Relaxed structures: P63/mmc Hf(10-11) on P-4m2 AlGaAs2(100) [zincblende (110)]

5 cells of Hf(10-11) on 4 of AlGaAs2(100), with [1-543] along [021]; the film is strained by +0.4% and −1.0% in the plane and +0.2% along its normal. The learned potential PET-MAD placed the film on the substrate, for up to three pairs of terminations. DFT then relaxed up to 6 Å on each side of the interface, with the rest of the substrate held and the rest of the film rigid, and the same atoms of each slab alone.

The interface (Al24As48Ga24Hf50), relaxed in r2SCAN+rVV10:
146
Lattice="7.9918 5.6719 0 -7.9918 5.6719 0 0 0 48" pbc="T T F"
As -0.009 1.241 6.875
As -4.005 6.913 6.875
As -0.009 6.913 6.875
As 3.987 6.913 6.875
Al -2.006 2.427 7.532
Al 1.989 2.427 7.532
Al -2.006 8.099 7.532
Al 1.989 8.099 7.532
Ga 0 0.022 9.022
Ga -3.996 5.694 9.022
Ga 0 5.694 9.022
Ga 3.996 5.694 9.022
As -5.995 4.26 9.114
As -1.999 4.26 9.114
As 1.997 4.26 9.114
As 5.993 4.26 9.114
As -0.003 1.405 11.088
Al -2 2.828 11.114
Al 1.996 2.828 11.114
As -3.999 7.076 11.088
As -0.003 7.076 11.088
As 3.993 7.076 11.088
Al -2 8.499 11.114
Al 1.996 8.499 11.114
Ga 0 0 13.099
As -1.998 4.251 13.099
As 1.998 4.251 13.099
Ga -3.996 5.672 13.099
Ga 0 5.672 13.099
Ga 3.996 5.672 13.099
As -1.998 9.923 13.099
As 1.998 9.923 13.099
As 0 1.421 15.097
Al -1.998 2.836 15.097
Al 1.998 2.836 15.097
As -3.996 7.093 15.097
As 0 7.093 15.097
As 3.996 7.093 15.097
Al -1.998 8.508 15.097
Al 1.998 8.508 15.097
Ga 0 0 17.095
As -1.998 4.251 17.095
As 1.998 4.251 17.095
Ga -3.996 5.672 17.095
Ga 0 5.672 17.095
Ga 3.996 5.672 17.095
As -1.998 9.923 17.095
As 1.998 9.923 17.095
As 0 1.421 19.093
Al -1.998 2.836 19.093
Al 1.998 2.836 19.093
As -3.996 7.093 19.093
As 0 7.093 19.093
As 3.996 7.093 19.093
Al -1.998 8.508 19.093
Al 1.998 8.508 19.093
Ga 0 0 21.091
As -1.998 4.251 21.091
As 1.998 4.251 21.091
Ga -3.996 5.672 21.091
Ga 0 5.672 21.091
Ga 3.996 5.672 21.091
As -1.998 9.923 21.091
As 1.998 9.923 21.091
As 0 1.421 23.089
Al -1.998 2.836 23.089
Al 1.998 2.836 23.089
As -3.996 7.093 23.089
As 0 7.093 23.089
As 3.996 7.093 23.089
Al -1.998 8.508 23.089
Al 1.998 8.508 23.089
Ga 0.001 5.576 24.995
Ga 0.001 0.032 25.108
As -2.021 4.227 25.125
As 2.023 4.227 25.125
As -6.001 4.265 25.075
As 6.003 4.264 25.076
Ga -4.009 5.671 25.077
Ga 4.011 5.67 25.076
As 0.001 7.082 26.884
Al -2.016 8.457 27.014
Al 2.018 8.457 27.011
As 0.002 1.459 27.116
As -4.049 7.087 27.078
As 4.053 7.089 27.075
Al -1.979 2.91 27.219
Al 1.983 2.91 27.219
Ga 0.003 6.084 29.043
Ga 0.002 0.061 29.111
As -1.953 9.688 29.076
As 1.952 9.687 29.072
Ga -4.25 5.893 29.193
Ga 4.252 5.897 29.191
As -1.902 4.135 29.404
As 1.909 4.134 29.405
Hf 0.008 2.205 31.094
Hf -3.147 2.276 31.183
Hf 3.16 2.275 31.182
Hf -1.592 7.897 31.202
Hf 1.605 7.895 31.202
Hf -6.308 5.33 31.422
Hf 6.322 5.331 31.425
Hf 0.007 5.211 31.541
Hf -3.145 5.363 31.649
Hf 3.16 5.362 31.648
Hf -4.81 3.447 33.536
Hf 4.824 3.446 33.536
Hf 0.007 9.169 33.5
Hf -1.591 3.452 33.614
Hf 1.605 3.452 33.615
Hf 0.008 0.852 33.918
Hf -4.785 6.529 33.961
Hf 4.798 6.529 33.962
Hf -1.539 6.561 34.001
Hf 1.556 6.562 34.002
Hf -6.387 4.773 35.995
Hf -3.19 4.773 35.995
Hf 0.007 4.773 35.995
Hf 3.203 4.773 35.995
Hf 6.4 4.773 35.995
Hf -1.59 2.157 36.401
Hf 1.607 2.157 36.401
Hf -3.188 7.829 36.401
Hf 0.009 7.829 36.401
Hf 3.205 7.829 36.401
Hf 0.007 0.377 38.411
Hf -4.788 6.049 38.411
Hf -1.591 6.049 38.411
Hf 1.605 6.049 38.411
Hf 4.802 6.049 38.411
Hf -3.179 3.439 38.891
Hf 0.018 3.439 38.891
Hf 3.215 3.439 38.891
Hf -1.58 9.111 38.891
Hf 1.616 9.111 38.891
Hf -1.585 1.567 40.775
Hf 1.611 1.567 40.775
Hf -3.184 7.239 40.775
Hf 0.013 7.239 40.775
Hf 3.21 7.239 40.775
Hf -4.78 4.685 41.148
Hf -1.583 4.685 41.148
Hf 1.613 4.685 41.148
Hf 4.81 4.685 41.148
Hf 0.015 10.357 41.148

The strained slab of P63/mmc Hf(10-11) alone (Hf50), relaxed in r2SCAN+rVV10:
50
Lattice="7.9918 5.6719 0 -7.9918 5.6719 0 0 0 23.04" pbc="T T F"
Hf 0.013 2.158 6.546
Hf -4.782 7.83 6.546
Hf -1.585 7.83 6.546
Hf 1.612 7.83 6.546
Hf 4.808 7.83 6.546
Hf -6.38 5.272 6.949
Hf -3.183 5.272 6.949
Hf 0.014 5.272 6.949
Hf 3.21 5.272 6.949
Hf 6.407 5.272 6.949
Hf -4.782 3.416 8.868
Hf -1.585 3.416 8.868
Hf 1.612 3.416 8.868
Hf 4.808 3.416 8.868
Hf 0.013 9.088 8.868
Hf 0.014 0.819 9.287
Hf -4.781 6.491 9.287
Hf -1.585 6.491 9.287
Hf 1.612 6.491 9.287
Hf 4.809 6.491 9.287
Hf -6.38 4.767 11.318
Hf -3.184 4.767 11.318
Hf 0.013 4.767 11.318
Hf 3.21 4.767 11.318
Hf 6.406 4.767 11.318
Hf -1.584 2.151 11.724
Hf 1.613 2.151 11.724
Hf -3.182 7.823 11.724
Hf 0.015 7.823 11.724
Hf 3.211 7.823 11.724
Hf 0.013 0.372 13.734
Hf -4.782 6.043 13.734
Hf -1.585 6.043 13.734
Hf 1.611 6.043 13.734
Hf 4.808 6.043 13.734
Hf -3.172 3.434 14.215
Hf 0.024 3.434 14.215
Hf 3.221 3.434 14.215
Hf -1.574 9.105 14.215
Hf 1.623 9.105 14.215
Hf -1.579 1.561 16.098
Hf 1.617 1.562 16.098
Hf -3.178 7.233 16.098
Hf 0.019 7.233 16.098
Hf 3.216 7.233 16.098
Hf -4.774 4.679 16.471
Hf -1.577 4.679 16.471
Hf 1.619 4.679 16.471
Hf 4.816 4.679 16.471
Hf 0.021 10.351 16.471

The interface (Al24As48Ga24Hf50), relaxed in r2SCAN+rVV10:
146
Lattice="7.9918 5.6719 0 -7.9918 5.6719 0 0 0 48" pbc="T T F"
As -2.001 4.082 6.858
As 1.995 4.082 6.858
As -2.001 9.754 6.858
As 1.995 9.754 6.858
Ga -3.999 5.254 7.55
Ga -0.003 5.254 7.55
Ga 3.993 5.254 7.55
Ga -0.003 10.925 7.55
Al -1.998 2.846 8.99
Al 1.998 2.846 8.99
Al -1.998 8.518 8.99
Al 1.998 8.518 8.99
As -0.002 1.431 9.107
As -3.998 7.103 9.107
As -0.002 7.103 9.107
As 3.994 7.103 9.107
As -1.995 4.216 11.062
As 2.001 4.216 11.062
Ga -3.992 5.653 11.105
Ga 0.004 5.654 11.105
Ga 3.999 5.654 11.105
As -1.995 9.888 11.062
As 2.001 9.888 11.062
Ga 0.004 11.325 11.105
As 0 1.421 13.084
Al -1.998 2.836 13.084
Al 1.998 2.836 13.084
As -3.996 7.093 13.084
As 0 7.093 13.084
As 3.996 7.093 13.084
Al -1.998 8.508 13.084
Al 1.998 8.508 13.084
Ga 0 0 15.082
As -1.998 4.251 15.082
As 1.998 4.251 15.082
Ga -3.996 5.672 15.082
Ga 0 5.672 15.082
Ga 3.996 5.672 15.082
As -1.998 9.923 15.082
As 1.998 9.923 15.082
As 0 1.421 17.08
Al -1.998 2.836 17.08
Al 1.998 2.836 17.08
As -3.996 7.093 17.08
As 0 7.093 17.08
As 3.996 7.093 17.08
Al -1.998 8.508 17.08
Al 1.998 8.508 17.08
Ga 0 0 19.078
As -1.998 4.251 19.078
As 1.998 4.251 19.078
Ga -3.996 5.672 19.078
Ga 0 5.672 19.078
Ga 3.996 5.672 19.078
As -1.998 9.923 19.078
As 1.998 9.923 19.078
As 0 1.421 21.076
Al -1.998 2.836 21.076
Al 1.998 2.836 21.076
As -3.996 7.093 21.076
As 0 7.093 21.076
As 3.996 7.093 21.076
Al -1.998 8.508 21.076
Al 1.998 8.508 21.076
Ga 0 0 23.073
As -1.998 4.251 23.073
As 1.998 4.251 23.073
Ga -3.996 5.672 23.073
Ga 0 5.672 23.073
Ga 3.996 5.672 23.073
As -1.998 9.923 23.073
As 1.998 9.923 23.073
Al 1.998 8.426 24.991
As 0.009 1.433 25.057
Al -1.983 2.842 25.073
Al 1.996 2.878 25.108
As -4.008 7.106 25.056
As -0.026 7.08 25.095
As 4.021 7.08 25.095
Al -2.015 8.513 25.072
As 1.997 9.893 26.903
Ga -3.986 5.607 26.974
Ga -0.013 11.278 26.975
As -1.957 4.236 27.089
As 5.95 4.234 27.089
As 1.996 4.3 27.127
Ga 0.002 5.737 27.17
Ga 3.992 5.735 27.169
As 0.03 1.181 29.048
As -4.034 6.852 29.048
Al 1.998 8.779 29.017
Al 1.994 2.817 29.078
Al -1.795 2.934 29.167
Al -2.208 8.607 29.168
As 0.063 7.02 29.374
As 3.929 7.018 29.373
Hf 1.992 5.051 31.118
Hf -4.402 5.063 31.21
Hf -1.171 5.121 31.183
Hf 5.156 5.12 31.184
Hf 0.395 10.735 31.21
Hf 0.297 2.525 31.451
Hf -4.302 8.197 31.451
Hf 1.993 8.087 31.636
Hf -2.845 2.555 31.721
Hf -1.159 8.227 31.723
Hf -5.999 6.362 33.521
Hf -2.831 6.307 33.558
Hf 0.393 6.304 33.637
Hf 3.593 6.304 33.637
Hf 6.817 6.307 33.557
Hf -1.204 3.721 33.999
Hf 1.994 3.709 33.956
Hf 5.191 3.721 33.999
Hf -4.449 3.757 34.042
Hf 0.445 9.429 34.042
Hf 0.395 1.961 36.023
Hf -4.401 7.633 36.023
Hf -1.204 7.633 36.023
Hf 1.993 7.633 36.023
Hf 5.19 7.633 36.023
Hf -5.997 5.017 36.429
Hf -2.8 5.017 36.429
Hf 0.396 5.017 36.429
Hf 3.593 5.017 36.429
Hf 6.79 5.017 36.429
Hf -4.4 3.237 38.439
Hf -1.204 3.237 38.439
Hf 1.993 3.237 38.439
Hf -2.802 8.909 38.439
Hf 0.395 8.909 38.439
Hf 0.406 0.627 38.919
Hf -4.389 6.299 38.919
Hf -1.193 6.299 38.919
Hf 2.004 6.299 38.919
Hf 5.201 6.299 38.919
Hf -5.993 4.427 40.803
Hf -2.796 4.427 40.803
Hf 0.401 4.427 40.803
Hf 3.597 4.427 40.803
Hf -1.198 10.099 40.803
Hf -1.196 1.873 41.176
Hf 2.001 1.873 41.176
Hf -2.794 7.545 41.176
Hf 0.403 7.545 41.176
Hf 3.599 7.545 41.176
